Relaxed structures: Al0.625Ga0.375As0.8125Sb0.1875/In0.0625Al0.9375As0.9375Sb0.0625 on In0.5625Al0.4375P(001)

Each layer is strained to the substrate's lattice, and an alloy is one quasirandom cell.

Bulk Al0.625Ga0.375As0.8125Sb0.1875, strained in its (001) plane (10 Al, 13 As, 6 Ga and 3 Sb atoms), relaxed in r2SCAN+rVV10:
32
Lattice="8.0624 0 0 0 8.0624 0 0 0 11.5958" pbc="T T T"
Al 3.94 0.008 0.619
Al 0.109 0.102 0.724
Ga 4.026 4.008 0.705
Al 0.002 3.937 0.806
As 2.061 0.038 2.184
Sb 6.019 0.029 2.18
As 2.048 3.997 2.177
As 6.012 3.984 2.176
Ga 2.096 6.041 3.549
Ga 5.954 5.948 3.62
Al 2.039 2.024 3.655
Al 6.033 2.108 3.745
As 0.023 2.034 5.104
As 4.014 2.03 5.1
Sb 0.01 6.039 5.094
As 4.01 6.027 5.09
Ga 4.03 0.015 6.496
Ga 4.013 4.012 6.518
Al 8.061 0.103 6.61
Ga 0.015 3.955 6.616
As 2.051 0.031 7.973
As 6.009 0.032 7.973
As 2.049 3.999 7.972
As 6.012 4 7.97
Al 2.11 6.031 9.316
Al 5.947 6.045 9.336
Al 2.038 2.032 9.419
Al 6.024 2.018 9.437
As 0.015 2.041 10.836
As 4.018 2.029 10.844
Sb 0.011 6.03 10.845
As 4.014 6.023 10.844

Bulk In0.0625Al0.9375As0.9375Sb0.0625, strained in its (001) plane (In0.0625Al0.9375As0.9375Sb0.0625), relaxed in r2SCAN+rVV10:
{"group": "Pm", "cell": {"a": 8.062, "b": 8.062, "c": 11.482, "beta": 90.0}, "sites": [["Al", "1a", 0.5002, 0, 0.0618], ["Al", "1a", 0.5117, 0, 0.5696], ["Al", "1a", 0.988, 0, 0.5699], ["Al", "1b", 0.5006, 0.5, 0.5626], ["Al", "1b", 0.5019, 0.5, 0.0603], ["Al", "1b", 0.998, 0.5, 0.0603], ["Al", "1b", 0.9993, 0.5, 0.5628], ["Al", "2c", 0.2517, 0.2521, 0.8109], ["Al", "2c", 0.2522, 0.2639, 0.3071], ["Al", "2c", 0.7478, 0.2523, 0.3146], ["Al", "2c", 0.7484, 0.2539, 0.8126], ["As", "1a", 0.262, 0, 0.93], ["As", "1a", 0.7383, 0, 0.9301], ["As", "1a", 0.7499, 0, 0.4373], ["As", "1b", 0.2499, 0.5, 0.9375], ["As", "1b", 0.2514, 0.5, 0.44], ["As", "1b", 0.7486, 0.5, 0.4395], ["As", "1b", 0.75, 0.5, 0.9374], ["As", "2c", 0.5019, 0.2538, 0.688], ["As", "2c", 0.5026, 0.2518, 0.1849], ["As", "2c", 0.9973, 0.2641, 0.1925], ["As", "2c", 0.9981, 0.2525, 0.69], ["In", "1a", 0.0003, 0, 0.0624], ["Sb", "1a", 0.2498, 0, 0.4373]]}

A superlattice of the two layers (37 Al, 41 As, 9 Ga, 2 In and 7 Sb atoms), relaxed in r2SCAN:
96
Lattice="8.0624 0 0 0 8.0624 0 0 0 34.6181" pbc="T T T"
Al 3.939 0.01 0.628
Al 0.118 7.939 0.746
Ga 4.026 4.014 0.759
Al 0.004 4.131 0.843
As 2.067 0 2.199
As 2.044 4.033 2.212
As 6.019 4.028 2.209
Sb 6.021 8.061 2.187
Al 2.013 2.019 3.638
Ga 2.129 6.045 3.605
Al 6.06 2.108 3.723
Ga 5.922 5.96 3.677
As 0.023 2.035 5.11
As 4.017 2.031 5.063
Sb 0.01 6.046 5.105
As 4.01 6.032 5.157
Ga 4.031 0.043 6.507
Ga 4.016 3.99 6.527
Al -0.001 0.107 6.612
Ga 0.017 3.96 6.618
As 2.046 0.039 7.972
As 6.015 0.041 7.971
As 2.048 3.994 7.976
As 6.017 3.996 7.972
Al 2.108 6.036 9.307
Al 5.95 6.051 9.325
Al 2.03 2.03 9.417
Al 6.032 2.018 9.433
As 0.014 2.041 10.832
As 4.019 2.02 10.819
Sb 0.009 6.037 10.842
As 4.016 6.035 10.822
Al 3.947 0.012 12.203
Ga 4.027 4.007 12.249
Al 0.109 0.112 12.318
Al 0 3.936 12.389
As 2.068 3.995 13.726
As 5.992 3.978 13.731
Sb 6.019 0.043 13.774
As 2.069 0.054 13.765
Ga 2.106 6.038 15.09
Al 2.07 2.046 15.229
Ga 5.943 5.937 15.172
Al 5.998 2.131 15.331
As 0.028 2.15 16.611
Sb 0.017 5.952 16.61
As 4.002 6.027 16.643
As 4.005 2.037 16.749
Al 4.003 4.068 18.125
Al 4.027 8.027 18.086
In 8.059 0.098 18.196
Al 0.028 3.946 18.245
As 2.057 4.041 19.617
As 6.006 4.043 19.565
As 2.15 8.043 19.646
As 5.905 8.045 19.64
Al 2.158 2.015 20.989
Al 5.902 2.029 20.969
Al 6.027 6.03 21.041
Al 2.033 6.039 21.06
Sb 8.056 2.007 22.433
As 4.036 2.021 22.525
As 4.035 6.037 22.481
As 8.057 6.047 22.452
Al 4.031 4.043 23.899
Al 4.033 8.046 23.905
Al 8.061 4.118 23.958
Al 8.059 7.968 23.966
As 2.04 4.045 25.325
As 6.021 4.044 25.325
As 2.03 8.044 25.345
As 6.031 8.044 25.345
Al 2.031 2.025 26.73
Al 6.03 2.023 26.726
Al 6.019 6.034 26.746
Al 2.041 6.033 26.75
As 8.059 2.102 28.091
As 8.058 5.956 28.092
As 4.034 2.006 28.175
As 4.034 6.049 28.171
Al 4.043 4.044 29.567
Al 8.051 4.031 29.584
Al 4.031 8.041 29.591
In 8.061 8.06 29.62
As 2.028 4.05 30.959
As 6.034 4.049 31.009
As 2.131 8.034 31.109
As 5.931 8.035 31.114
Al 5.942 2.035 32.417
Al 2.112 2.06 32.377
Al 2.039 5.989 32.47
Al 6.027 6.017 32.509
Sb 0.014 2.032 33.91
As 4.007 2.055 33.891
As 0.022 6.007 33.885
As 4.014 6 33.922
